Relaxed crystal structures

CuFe2(AsO4)2(OH)2 (P-1), relaxed in r2SCAN+U:
{"group": "P-1", "cell": {"a": 5.144, "b": 5.29, "c": 7.55, "alpha": 102.66, "beta": 104.05, "gamma": 102.45}, "sites": [["Cu", "1a", 0, 0, 0], ["Fe", "2i", 0.2273, 0.5929, 0.224], ["H", "2i", 0.2651, 0.338, 0.8737], ["As", "2i", 0.318, 0.7928, 0.6909], ["O", "2i", 0.0323, 0.7601, 0.7728], ["O", "2i", 0.1223, 0.3331, 0.9382], ["O", "2i", 0.2083, 0.79, 0.4629], ["O", "2i", 0.4396, 0.527, 0.7134], ["O", "2i", 0.4454, 0.9129, 0.1711]]}

Fe2O3(OH) (C2/m), relaxed in r2SCAN+U:
{"group": "C2/m", "cell": {"a": 9.602, "b": 5.975, "c": 6.306, "beta": 135.98}, "sites": [["Fe", "2a", 0, 0, 0], ["Fe", "2b", 0, 0.5, 0], ["Fe", "4h", 0, 0.2581, 0.5], ["O", "4i", 0.2999, 0, 0.2645], ["O", "4i", 0.2979, 0.5, 0.2478], ["O", "8j", 0.026, 0.2388, 0.2245], ["H", "4i", 0.2689, 0.5, 0.0602]]}

Fe3(AsO4)2(OH)2 (P-1), relaxed in r2SCAN+U:
{"group": "P-1", "cell": {"a": 5.1, "b": 5.353, "c": 7.66, "alpha": 101.25, "beta": 105.78, "gamma": 103.42}, "sites": [["Fe", "1a", 0, 0, 0], ["Fe", "2i", 0.2192, 0.5935, 0.2257], ["H", "2i", 0.2807, 0.3786, 0.8774], ["As", "2i", 0.3266, 0.7786, 0.687], ["O", "2i", 0.0405, 0.7535, 0.7644], ["O", "2i", 0.1404, 0.3558, 0.9425], ["O", "2i", 0.2205, 0.7909, 0.4636], ["O", "2i", 0.4324, 0.5055, 0.7073], ["O", "2i", 0.4045, 0.9427, 0.1708]]}

CuFeO2 (R-3m), relaxed in PBE+U:
{"group": "R-3m", "cell": {"a": 3.091, "c": 17.213}, "sites": [["Cu", "3a", 0, 0, 0], ["Fe", "3b", 0, 0, 0.5], ["O", "6c", 0, 0, 0.1069]]}

CuFe2O3 (R3m), relaxed in r2SCAN+U:
{"group": "R3m", "cell": {"a": 3.101, "c": 24.235}, "sites": [["Cu", "3a", 0, 0, 0], ["Fe", "3a", 0, 0, 0.7811], ["Fe", "3a", 0, 0, 0.223], ["O", "3a", 0, 0, 0.0758], ["O", "3a", 0, 0, 0.4943], ["O", "3a", 0, 0, 0.925]]}

Fe3AsO6 (P1), relaxed in r2SCAN+U:
{"group": "P1", "cell": {"a": 5.045, "b": 5.047, "c": 5.445, "alpha": 90.61, "beta": 116.59, "gamma": 119.52}, "sites": [["Fe", "1a", 0, 0, 0], ["Fe", "1a", 0.0211, 0.5024, 0.5279], ["Fe", "1a", 0.4428, 0.7111, 0.1525], ["As", "1a", 0.4131, 0.1965, 0.6171], ["O", "1a", 0.2347, 0.8158, 0.3492], ["O", "1a", 0.2551, 0.9314, 0.8121], ["O", "1a", 0.5059, 0.5509, 0.821], ["O", "1a", 0.5365, 0.395, 0.362], ["O", "1a", 0.8647, 0.2912, 0.8128], ["O", "1a", 0.9602, 0.1165, 0.363]]}

Cu2Fe3O5 (C2/m), relaxed in r2SCAN+U:
{"group": "C2/m", "cell": {"a": 5.325, "b": 3.013, "c": 13.92, "beta": 90.9}, "sites": [["Cu", "4i", 0.3403, 0, 0.2047], ["Fe", "2a", 0, 0, 0], ["Fe", "4i", 0.3365, 0, 0.5956], ["O", "2c", 0, 0, 0.5], ["O", "4i", 0.3351, 0, 0.0735], ["O", "4i", 0.3411, 0, 0.3363]]}

Fe3O3(OH)2 (P21/m), relaxed in r2SCAN+U:
{"group": "P2_1/m", "cell": {"a": 5.364, "b": 3.064, "c": 11.675, "beta": 91.6}, "sites": [["Fe", "2e", 0.0707, 0.25, 0.1141], ["Fe", "2e", 0.4169, 0.25, 0.8872], ["Fe", "2e", 0.7357, 0.25, 0.5024], ["O", "2e", 0.0827, 0.25, 0.8116], ["O", "2e", 0.0849, 0.25, 0.5866], ["O", "2e", 0.399, 0.25, 0.1941], ["O", "2e", 0.4094, 0.25, 0.4151], ["O", "2e", 0.766, 0.25, 0.9932], ["H", "2e", 0.0874, 0.25, 0.6728], ["H", "2e", 0.4004, 0.25, 0.2803]]}
